Relaxed structures: P6/mmm MgB2(0001) on Pca21 ZrO2(100)

10 cells of MgB2(0001) on 3 of ZrO2(100), with [1-100] along [001]; the film is strained by −0.9% and −4.3% in the plane and +0.5% along its normal. The learned potential PET-MAD placed the film on the substrate, for up to three pairs of terminations. DFT then relaxed up to 6 Å on each side of the interface, with the rest of the substrate held and the rest of the film rigid, and the same atoms of each slab alone.

The interface (80 B, 40 Mg, 84 O and 42 Zr atoms), relaxed in r2SCAN+rVV10:
246
Lattice="0 5.0854 0 -15.1924 0 0 0 0 44.8" pbc="T T F"
O -15.166 3.837 6.833
O -10.102 3.837 6.833
O -5.038 3.837 6.833
O -12.683 1.144 7.016
O -7.619 1.144 7.016
O -2.555 1.144 7.016
Zr -13.976 2.555 7.783
Zr -8.912 2.555 7.783
Zr -3.848 2.555 7.783
Zr -11.362 5.036 7.939
Zr -6.298 5.036 7.939
Zr -1.234 5.036 7.939
O -12.453 3.485 8.638
O -7.389 3.485 8.638
O -2.325 3.485 8.638
O -15.096 1.267 8.894
O -10.031 1.267 8.894
O -4.967 1.267 8.894
O -15.081 3.8 9.431
O -10.017 3.8 9.431
O -4.953 3.8 9.431
O -12.427 0.863 9.761
O -7.363 0.863 9.761
O -2.299 0.863 9.761
Zr -11.341 2.543 10.38
Zr -6.277 2.543 10.38
Zr -1.213 2.543 10.38
Zr -14.003 5.065 10.667
Zr -8.939 5.065 10.667
Zr -3.875 5.065 10.667
O -12.987 3.311 11.263
O -7.923 3.311 11.263
O -2.859 3.311 11.263
O -10.306 1.264 11.681
O -5.242 1.264 11.681
O -0.178 1.264 11.681
O -10.313 3.803 12.002
O -5.248 3.803 12.002
O -0.184 3.803 12.002
O -13.018 0.709 12.473
O -7.954 0.709 12.473
O -2.889 0.709 12.473
Zr -14.013 2.551 13.01
Zr -8.949 2.551 13.01
Zr -3.885 2.551 13.01
Zr -11.308 0.008 13.334
Zr -6.244 0.008 13.334
Zr -1.179 0.008 13.334
O -12.303 3.252 13.87
O -7.239 3.252 13.87
O -2.175 3.252 13.87
O -14.998 1.272 14.397
O -9.934 1.272 14.397
O -4.869 1.272 14.397
O -14.998 3.814 14.582
O -9.934 3.814 14.582
O -4.869 3.814 14.582
O -12.303 0.709 15.109
O -7.239 0.709 15.109
O -2.175 0.709 15.109
Zr -11.308 2.551 15.645
Zr -6.244 2.551 15.645
Zr -1.179 2.551 15.645
Zr -14.013 0.008 15.97
Zr -8.949 0.008 15.97
Zr -3.885 0.008 15.97
O -13.018 3.252 16.506
O -7.954 3.252 16.506
O -2.889 3.252 16.506
O -10.323 1.272 17.033
O -5.259 1.272 17.033
O -0.195 1.272 17.033
O -10.323 3.814 17.218
O -5.259 3.814 17.218
O -0.195 3.814 17.218
O -13.018 0.709 17.745
O -7.954 0.709 17.745
O -2.889 0.709 17.745
Zr -14.013 2.551 18.281
Zr -8.949 2.551 18.281
Zr -3.885 2.551 18.281
Zr -11.308 0.008 18.606
Zr -6.244 0.008 18.606
Zr -1.179 0.008 18.606
O -12.303 3.252 19.142
O -7.239 3.252 19.142
O -2.175 3.252 19.142
O -4.849 1.245 19.635
O -9.941 1.266 19.648
O -15.004 1.285 19.652
O -14.978 3.818 19.882
O -9.944 3.791 19.922
O -4.876 3.78 19.877
O -12.343 0.8 20.265
O -7.267 0.779 20.291
O -2.141 0.71 20.384
Zr -6.242 2.503 20.924
Zr -1.164 2.56 20.942
Zr -11.375 2.521 20.972
Zr -14.03 0.081 21.221
Zr -8.964 0.061 21.215
Zr -3.811 5.006 21.227
O -2.775 3.265 21.883
O -7.659 3.633 22.026
O -12.769 3.686 21.957
O -5.206 1.161 22.176
O -10.234 1.343 22.262
O -0.156 1.305 22.315
O -5.114 3.693 22.503
O -0.093 3.829 22.534
O -10.114 3.865 22.578
O -7.795 1.087 22.745
O -12.802 1.161 22.653
O -2.803 0.737 22.984
Zr -6.462 4.918 23.536
Zr -3.969 2.322 23.585
Zr -8.878 2.541 23.643
Zr -13.974 2.551 23.628
Zr -11.499 5.026 23.621
Zr -1.14 0.027 23.861
O -12.079 3.187 24.298
O -6.699 3 24.481
O -2.154 3.208 24.52
O -14.257 0.53 24.596
O -4.897 0.622 24.59
O -9.68 0.691 24.655
B -1.079 2.554 25.381
B -8.661 5.061 25.511
B -2.98 3.68 25.715
B -13.404 1.026 25.81
B -10.613 1.116 25.767
B -7.443 2.581 25.755
B -11.963 3.508 25.781
B -5.817 3.486 25.755
B -15.027 0.133 25.889
B -5.857 0.108 25.898
B -7.343 0.893 25.866
B -4.229 0.993 25.878
B -14.957 3.495 25.851
B -8.953 3.47 25.881
B -11.936 0.16 25.975
B -2.715 0.187 26.047
B -1.303 1.012 25.963
B -10.378 2.724 26.045
B -4.314 2.698 25.968
B -13.558 2.679 26.083
Mg -5.86 1.816 27.606
Mg -7.407 4.341 27.633
Mg -13.462 4.381 27.626
Mg -10.439 4.385 27.644
Mg -14.993 1.844 27.696
Mg -11.947 1.843 27.656
Mg -8.885 1.806 27.661
Mg -2.825 1.851 27.687
Mg -4.324 4.367 27.672
Mg -1.288 4.384 27.686
B -8.924 0.128 29.396
B -5.862 0.134 29.399
B -14.984 0.164 29.427
B -11.967 0.156 29.398
B -2.815 0.156 29.433
B -7.375 0.94 29.381
B -13.448 0.979 29.422
B -10.401 0.962 29.407
B -4.363 0.952 29.423
B -1.315 0.972 29.437
B -13.473 2.709 29.426
B -10.448 2.686 29.419
B -7.39 2.672 29.396
B -4.341 2.685 29.406
B -1.304 2.707 29.406
B -14.975 3.527 29.425
B -11.922 3.514 29.419
B -8.886 3.492 29.414
B -5.875 3.484 29.394
B -2.838 3.507 29.42
Mg -14.981 1.829 31.191
Mg -11.942 1.829 31.191
Mg -8.904 1.829 31.191
Mg -5.865 1.829 31.191
Mg -2.827 1.829 31.191
Mg -13.461 4.371 31.191
Mg -10.423 4.371 31.191
Mg -7.385 4.371 31.191
Mg -4.346 4.371 31.191
Mg -1.308 4.371 31.191
B -14.981 0.137 32.945
B -11.942 0.137 32.945
B -8.904 0.137 32.945
B -5.865 0.137 32.945
B -2.827 0.137 32.945
B -13.461 0.977 32.945
B -10.423 0.977 32.945
B -7.385 0.977 32.945
B -4.346 0.977 32.945
B -1.308 0.977 32.945
B -13.461 2.679 32.945
B -10.423 2.679 32.945
B -7.385 2.679 32.945
B -4.346 2.679 32.945
B -1.308 2.679 32.945
B -14.981 3.519 32.945
B -11.942 3.519 32.945
B -8.904 3.519 32.945
B -5.865 3.519 32.945
B -2.827 3.519 32.945
Mg -14.98 1.83 34.653
Mg -11.942 1.83 34.653
Mg -8.903 1.83 34.653
Mg -5.865 1.83 34.653
Mg -2.826 1.83 34.653
Mg -13.461 4.373 34.653
Mg -10.422 4.373 34.653
Mg -7.384 4.373 34.653
Mg -4.346 4.373 34.653
Mg -1.307 4.373 34.653
B -14.979 0.137 36.399
B -11.94 0.137 36.399
B -8.902 0.137 36.399
B -5.863 0.137 36.399
B -2.825 0.137 36.399
B -13.46 0.977 36.4
B -10.422 0.977 36.4
B -7.383 0.977 36.4
B -4.345 0.977 36.4
B -1.306 0.977 36.4
B -13.459 2.679 36.399
B -10.421 2.679 36.399
B -7.382 2.679 36.399
B -4.344 2.679 36.399
B -1.305 2.679 36.399
B -14.98 3.519 36.4
B -11.941 3.519 36.4
B -8.903 3.519 36.4
B -5.864 3.519 36.4
B -2.826 3.519 36.4
Mg -14.979 1.829 38.098
Mg -11.941 1.829 38.098
Mg -8.902 1.829 38.098
Mg -5.864 1.829 38.098
Mg -2.825 1.829 38.098
Mg -13.46 4.372 38.098
Mg -10.421 4.372 38.098
Mg -7.383 4.372 38.098
Mg -4.344 4.372 38.098
Mg -1.306 4.372 38.098

The strained slab of P6/mmm MgB2(0001) alone (80 B and 40 Mg atoms), relaxed in r2SCAN+rVV10:
120
Lattice="0 5.0854 0 -15.1924 0 0 0 0 25.6" pbc="T T F"
B -3.007 1.004 6.526
B -2.568 2.662 6.521
B -4.531 0.636 6.648
B -1.355 1.362 6.613
B -4.22 2.305 6.608
B -1.044 3.031 6.644
B -12.013 0.31 6.711
B -15.007 0.504 6.687
B -7.324 0.696 6.726
B -10.318 0.983 6.68
B -13.431 1.246 6.738
B -7.339 2.426 6.727
B -10.454 2.709 6.683
B -13.441 2.975 6.734
B -5.759 3.165 6.68
B -8.747 3.375 6.701
B -11.826 3.685 6.698
B -14.883 3.876 6.745
B -5.886 4.879 6.744
B -8.952 5.084 6.685
Mg -4.306 4.265 8.449
Mg -1.276 4.496 8.443
Mg -5.846 1.675 8.502
Mg -8.863 1.76 8.493
Mg -11.909 1.923 8.495
Mg -14.925 2.002 8.501
Mg -7.344 4.237 8.509
Mg -10.387 4.385 8.505
Mg -13.427 4.53 8.502
Mg -2.79 1.838 8.737
B -8.884 0.136 10.287
B -5.823 0.109 10.29
B -14.929 0.216 10.287
B -11.918 0.2 10.289
B -2.768 0.155 10.268
B -7.346 0.919 10.291
B -4.336 0.931 10.285
B -13.417 1.025 10.292
B -10.366 0.972 10.285
B -1.272 0.997 10.279
B -10.406 2.71 10.284
B -7.356 2.655 10.292
B -4.308 2.681 10.279
B -1.242 2.747 10.283
B -13.424 2.761 10.291
B -11.889 3.546 10.289
B -8.853 3.481 10.287
B -5.842 3.462 10.287
B -2.811 3.522 10.267
B -14.95 3.57 10.289
Mg -14.944 1.84 12.063
Mg -11.905 1.84 12.063
Mg -8.867 1.84 12.063
Mg -5.828 1.84 12.063
Mg -2.79 1.84 12.063
Mg -13.424 4.383 12.063
Mg -10.386 4.383 12.063
Mg -7.347 4.383 12.063
Mg -4.309 4.383 12.063
Mg -1.27 4.383 12.063
B -14.944 0.148 13.817
B -11.905 0.148 13.817
B -8.867 0.148 13.817
B -5.828 0.148 13.817
B -2.79 0.148 13.817
B -13.424 0.988 13.817
B -10.386 0.988 13.817
B -7.347 0.988 13.817
B -4.309 0.988 13.817
B -1.27 0.988 13.817
B -13.424 2.691 13.817
B -10.386 2.691 13.817
B -7.347 2.691 13.817
B -4.309 2.691 13.817
B -1.27 2.691 13.817
B -14.944 3.531 13.817
B -11.905 3.531 13.817
B -8.867 3.531 13.817
B -5.828 3.531 13.817
B -2.79 3.531 13.817
Mg -14.943 1.842 15.526
Mg -11.905 1.842 15.526
Mg -8.866 1.842 15.526
Mg -5.828 1.842 15.526
Mg -2.789 1.842 15.526
Mg -13.424 4.384 15.526
Mg -10.385 4.384 15.526
Mg -7.347 4.384 15.526
Mg -4.308 4.384 15.526
Mg -1.27 4.384 15.526
B -14.942 0.148 17.271
B -11.903 0.148 17.271
B -8.864 0.148 17.271
B -5.826 0.148 17.271
B -2.788 0.148 17.271
B -13.423 0.988 17.272
B -10.385 0.988 17.272
B -7.346 0.988 17.272
B -4.308 0.988 17.272
B -1.269 0.988 17.272
B -13.422 2.691 17.271
B -10.384 2.691 17.271
B -7.345 2.691 17.271
B -4.307 2.691 17.271
B -1.268 2.691 17.271
B -14.943 3.531 17.272
B -11.904 3.531 17.272
B -8.866 3.531 17.272
B -5.827 3.531 17.272
B -2.789 3.531 17.272
Mg -14.942 1.841 18.97
Mg -11.903 1.841 18.97
Mg -8.865 1.841 18.97
Mg -5.827 1.841 18.97
Mg -2.788 1.841 18.97
Mg -13.423 4.383 18.97
Mg -10.384 4.383 18.97
Mg -7.346 4.383 18.97
Mg -4.307 4.383 18.97
Mg -1.269 4.383 18.97

The interface (80 B, 40 Mg, 84 O and 42 Zr atoms), relaxed in r2SCAN+rVV10:
246
Lattice="0 5.0854 0 -15.1924 0 0 0 0 44.8" pbc="T T F"
O -15.166 3.837 6.587
O -10.102 3.837 6.587
O -5.038 3.837 6.587
O -12.683 1.144 6.769
O -7.619 1.144 6.769
O -2.555 1.144 6.769
Zr -13.976 2.555 7.537
Zr -8.912 2.555 7.537
Zr -3.848 2.555 7.537
Zr -11.362 5.036 7.693
Zr -6.298 5.036 7.693
Zr -1.234 5.036 7.693
O -12.453 3.485 8.392
O -7.389 3.485 8.392
O -2.325 3.485 8.392
O -15.096 1.267 8.648
O -10.031 1.267 8.648
O -4.967 1.267 8.648
O -15.081 3.8 9.185
O -10.017 3.8 9.185
O -4.953 3.8 9.185
O -12.427 0.863 9.514
O -7.363 0.863 9.514
O -2.299 0.863 9.514
Zr -11.341 2.543 10.133
Zr -6.277 2.543 10.133
Zr -1.213 2.543 10.133
Zr -14.003 5.065 10.421
Zr -8.939 5.065 10.421
Zr -3.875 5.065 10.421
O -12.987 3.311 11.017
O -7.923 3.311 11.017
O -2.859 3.311 11.017
O -10.306 1.264 11.435
O -5.242 1.264 11.435
O -0.178 1.264 11.435
O -10.313 3.803 11.756
O -5.248 3.803 11.756
O -0.184 3.803 11.756
O -13.018 0.709 12.227
O -7.954 0.709 12.227
O -2.889 0.709 12.227
Zr -14.013 2.551 12.763
Zr -8.949 2.551 12.763
Zr -3.885 2.551 12.763
Zr -11.308 0.008 13.088
Zr -6.244 0.008 13.088
Zr -1.179 0.008 13.088
O -12.303 3.252 13.624
O -7.239 3.252 13.624
O -2.175 3.252 13.624
O -14.998 1.272 14.151
O -9.934 1.272 14.151
O -4.869 1.272 14.151
O -14.998 3.814 14.336
O -9.934 3.814 14.336
O -4.869 3.814 14.336
O -12.303 0.709 14.863
O -7.239 0.709 14.863
O -2.175 0.709 14.863
Zr -11.308 2.551 15.399
Zr -6.244 2.551 15.399
Zr -1.179 2.551 15.399
Zr -14.013 0.008 15.724
Zr -8.949 0.008 15.724
Zr -3.885 0.008 15.724
O -13.018 3.252 16.26
O -7.954 3.252 16.26
O -2.889 3.252 16.26
O -10.323 1.272 16.787
O -5.259 1.272 16.787
O -0.195 1.272 16.787
O -10.323 3.814 16.972
O -5.259 3.814 16.972
O -0.195 3.814 16.972
O -13.018 0.709 17.499
O -7.954 0.709 17.499
O -2.889 0.709 17.499
Zr -14.013 2.551 18.035
Zr -8.949 2.551 18.035
Zr -3.885 2.551 18.035
Zr -11.308 0.008 18.36
Zr -6.244 0.008 18.36
Zr -1.179 0.008 18.36
O -12.303 3.252 18.896
O -7.239 3.252 18.896
O -2.175 3.252 18.896
O -14.991 1.24 19.405
O -9.95 1.288 19.397
O -4.873 1.273 19.436
O -14.996 3.773 19.583
O -9.885 3.822 19.575
O -4.865 3.802 19.645
O -2.209 0.749 20.11
O -7.25 0.779 20.094
O -12.278 0.662 20.154
Zr -11.295 2.59 20.632
Zr -6.265 2.546 20.704
Zr -1.147 2.503 20.659
Zr -3.911 0.032 21.016
Zr -8.973 0.084 20.974
Zr -13.98 4.992 20.983
O -12.993 3.12 21.576
O -2.661 3.506 21.752
O -7.77 3.554 21.764
O -0.168 1.166 22.004
O -10.345 1.339 21.982
O -5.27 1.258 22.113
O -10.344 3.925 22.142
O -0.126 3.662 22.182
O -5.183 3.781 22.244
O -8.008 0.986 22.619
O -2.839 0.884 22.695
O -13.163 0.396 22.835
Zr -13.944 2.322 23.279
Zr -3.904 2.519 23.31
Zr -9.232 2.629 23.343
Zr -1.326 4.827 23.332
Zr -6.623 4.843 23.391
Zr -11.309 0.169 23.562
O -7.758 3.487 24.549
O -2.352 3.515 24.58
O -9.802 1.189 24.793
O -0.672 0.873 24.862
O -14.562 3.412 24.875
O -6.752 0.861 25.049
Mg -2.233 1.824 26.026
Mg -11.398 1.864 26.038
Mg -3.806 4.303 26.014
Mg -8.26 1.786 26.092
Mg -5.288 1.762 26.069
Mg -12.95 4.345 26.075
Mg -9.912 4.43 26.117
Mg -14.463 1.816 26.202
Mg -0.682 4.344 26.186
Mg -6.83 4.338 26.25
B -8.354 0.14 27.848
B -2.26 0.133 27.792
B -11.391 0.161 27.849
B -3.801 0.922 27.804
B -12.906 2.695 27.842
B -9.875 2.687 27.805
B -3.774 2.669 27.819
B -11.395 3.489 27.832
B -8.358 3.465 27.821
B -5.31 3.461 27.828
B -2.288 3.472 27.816
B -14.418 0.142 27.867
B -5.3 0.124 27.861
B -12.912 0.946 27.859
B -9.875 0.947 27.861
B -6.832 0.926 27.924
B -0.771 0.938 27.872
B -6.827 2.656 27.857
B -0.749 2.678 27.853
B -14.433 3.486 27.9
Mg -14.433 1.807 29.635
Mg -11.391 1.812 29.62
Mg -8.358 1.805 29.625
Mg -5.31 1.8 29.623
Mg -2.278 1.805 29.611
Mg -6.833 4.338 29.631
Mg -3.793 4.343 29.61
Mg -0.762 4.347 29.627
Mg -12.908 4.353 29.625
Mg -9.876 4.352 29.614
B -14.431 0.114 31.372
B -11.393 0.114 31.372
B -8.354 0.114 31.372
B -5.316 0.114 31.372
B -2.277 0.114 31.372
B -12.912 0.954 31.372
B -9.873 0.954 31.372
B -6.835 0.954 31.372
B -3.796 0.954 31.372
B -0.758 0.954 31.372
B -12.912 2.657 31.372
B -9.873 2.657 31.372
B -6.835 2.657 31.372
B -3.796 2.657 31.372
B -0.758 2.657 31.372
B -14.431 3.497 31.372
B -11.393 3.497 31.372
B -8.354 3.497 31.372
B -5.316 3.497 31.372
B -2.277 3.497 31.372
Mg -14.431 1.806 33.126
Mg -11.393 1.806 33.126
Mg -8.354 1.806 33.126
Mg -5.316 1.806 33.126
Mg -2.277 1.806 33.126
Mg -12.912 4.348 33.126
Mg -9.873 4.348 33.126
Mg -6.835 4.348 33.126
Mg -3.796 4.348 33.126
Mg -0.758 4.348 33.126
B -14.429 0.112 34.847
B -11.391 0.112 34.847
B -8.352 0.112 34.847
B -5.314 0.112 34.847
B -2.276 0.112 34.847
B -12.911 0.953 34.846
B -9.872 0.953 34.846
B -6.834 0.953 34.846
B -3.796 0.953 34.846
B -0.757 0.953 34.846
B -12.91 2.655 34.847
B -9.872 2.655 34.847
B -6.833 2.655 34.847
B -3.795 2.655 34.847
B -0.756 2.655 34.847
B -14.43 3.496 34.846
B -11.392 3.496 34.846
B -8.353 3.496 34.846
B -5.315 3.496 34.846
B -2.276 3.496 34.846
Mg -14.431 1.81 36.605
Mg -11.393 1.81 36.605
Mg -8.354 1.81 36.605
Mg -5.316 1.81 36.605
Mg -2.277 1.81 36.605
Mg -12.912 4.353 36.605
Mg -9.873 4.353 36.605
Mg -6.835 4.353 36.605
Mg -3.796 4.353 36.605
Mg -0.758 4.353 36.605
B -14.427 0.137 38.306
B -11.389 0.137 38.306
B -8.35 0.137 38.306
B -5.312 0.137 38.306
B -2.273 0.137 38.306
B -12.906 0.948 38.309
B -9.868 0.948 38.309
B -6.829 0.948 38.309
B -3.791 0.948 38.309
B -0.752 0.948 38.309
B -12.908 2.68 38.306
B -9.87 2.68 38.306
B -6.831 2.68 38.306
B -3.793 2.68 38.306
B -0.754 2.68 38.306
B -14.425 3.491 38.309
B -11.387 3.491 38.309
B -8.348 3.491 38.309
B -5.31 3.491 38.309
B -2.272 3.491 38.309

The strained slab of P6/mmm MgB2(0001) alone (80 B and 40 Mg atoms), relaxed in r2SCAN+rVV10:
120
Lattice="0 5.0854 0 -15.1924 0 0 0 0 25.6" pbc="T T F"
Mg -12.935 0.169 6.644
Mg -9.896 0.169 6.644
Mg -6.858 0.169 6.644
Mg -3.819 0.169 6.644
Mg -0.781 0.169 6.644
Mg -14.454 2.712 6.644
Mg -11.415 2.712 6.644
Mg -8.377 2.712 6.644
Mg -5.338 2.712 6.644
Mg -2.3 2.712 6.644
B -14.454 1.043 8.383
B -11.415 1.043 8.383
B -8.377 1.043 8.383
B -5.338 1.043 8.383
B -2.3 1.043 8.383
B -12.935 1.837 8.383
B -9.896 1.838 8.383
B -6.858 1.837 8.383
B -3.819 1.837 8.383
B -0.781 1.837 8.383
B -12.934 3.586 8.383
B -9.896 3.586 8.383
B -6.858 3.586 8.383
B -3.819 3.586 8.383
B -0.78 3.586 8.383
B -14.454 4.38 8.383
B -11.415 4.38 8.383
B -8.377 4.38 8.383
B -5.338 4.38 8.383
B -2.3 4.38 8.383
Mg -12.934 0.169 10.159
Mg -9.896 0.169 10.159
Mg -6.858 0.169 10.159
Mg -3.819 0.169 10.159
Mg -0.781 0.169 10.159
Mg -14.454 2.712 10.159
Mg -11.415 2.712 10.159
Mg -8.377 2.712 10.159
Mg -5.338 2.712 10.159
Mg -2.3 2.712 10.159
B -14.454 1.02 11.908
B -11.415 1.02 11.908
B -8.377 1.02 11.908
B -5.338 1.02 11.908
B -2.3 1.02 11.908
B -12.934 1.86 11.908
B -9.896 1.86 11.908
B -6.858 1.86 11.908
B -3.819 1.86 11.908
B -0.781 1.86 11.908
B -12.935 3.563 11.908
B -9.896 3.563 11.908
B -6.858 3.563 11.908
B -3.819 3.563 11.908
B -0.781 3.563 11.908
B -14.454 4.403 11.908
B -11.415 4.403 11.908
B -8.377 4.403 11.908
B -5.338 4.403 11.908
B -2.3 4.403 11.908
Mg -12.935 0.17 13.662
Mg -9.896 0.17 13.662
Mg -6.858 0.17 13.662
Mg -3.819 0.17 13.662
Mg -0.781 0.17 13.662
Mg -14.454 2.712 13.662
Mg -11.415 2.712 13.662
Mg -8.377 2.712 13.662
Mg -5.338 2.712 13.662
Mg -2.3 2.712 13.662
B -14.452 1.019 15.383
B -11.414 1.019 15.383
B -8.375 1.019 15.383
B -5.337 1.019 15.383
B -2.298 1.019 15.383
B -12.934 1.86 15.382
B -9.895 1.86 15.382
B -6.857 1.86 15.382
B -3.818 1.86 15.382
B -0.78 1.86 15.382
B -12.933 3.561 15.383
B -9.894 3.561 15.383
B -6.856 3.561 15.383
B -3.817 3.561 15.383
B -0.779 3.561 15.383
B -14.453 4.402 15.382
B -11.414 4.402 15.382
B -8.376 4.402 15.382
B -5.337 4.402 15.382
B -2.299 4.402 15.382
Mg -12.934 0.174 17.141
Mg -9.896 0.174 17.141
Mg -6.857 0.174 17.141
Mg -3.819 0.174 17.141
Mg -0.781 0.174 17.141
Mg -14.454 2.717 17.141
Mg -11.415 2.717 17.141
Mg -8.377 2.717 17.141
Mg -5.338 2.717 17.141
Mg -2.3 2.717 17.141
B -14.45 1.043 18.843
B -11.412 1.043 18.843
B -8.373 1.043 18.843
B -5.335 1.043 18.843
B -2.296 1.043 18.843
B -12.929 1.855 18.845
B -9.89 1.855 18.845
B -6.852 1.855 18.845
B -3.813 1.855 18.845
B -0.775 1.855 18.845
B -12.931 3.586 18.843
B -9.892 3.586 18.843
B -6.854 3.586 18.843
B -3.815 3.586 18.843
B -0.777 3.586 18.843
B -14.448 4.397 18.845
B -11.41 4.397 18.845
B -8.371 4.397 18.845
B -5.333 4.397 18.845
B -2.294 4.397 18.845
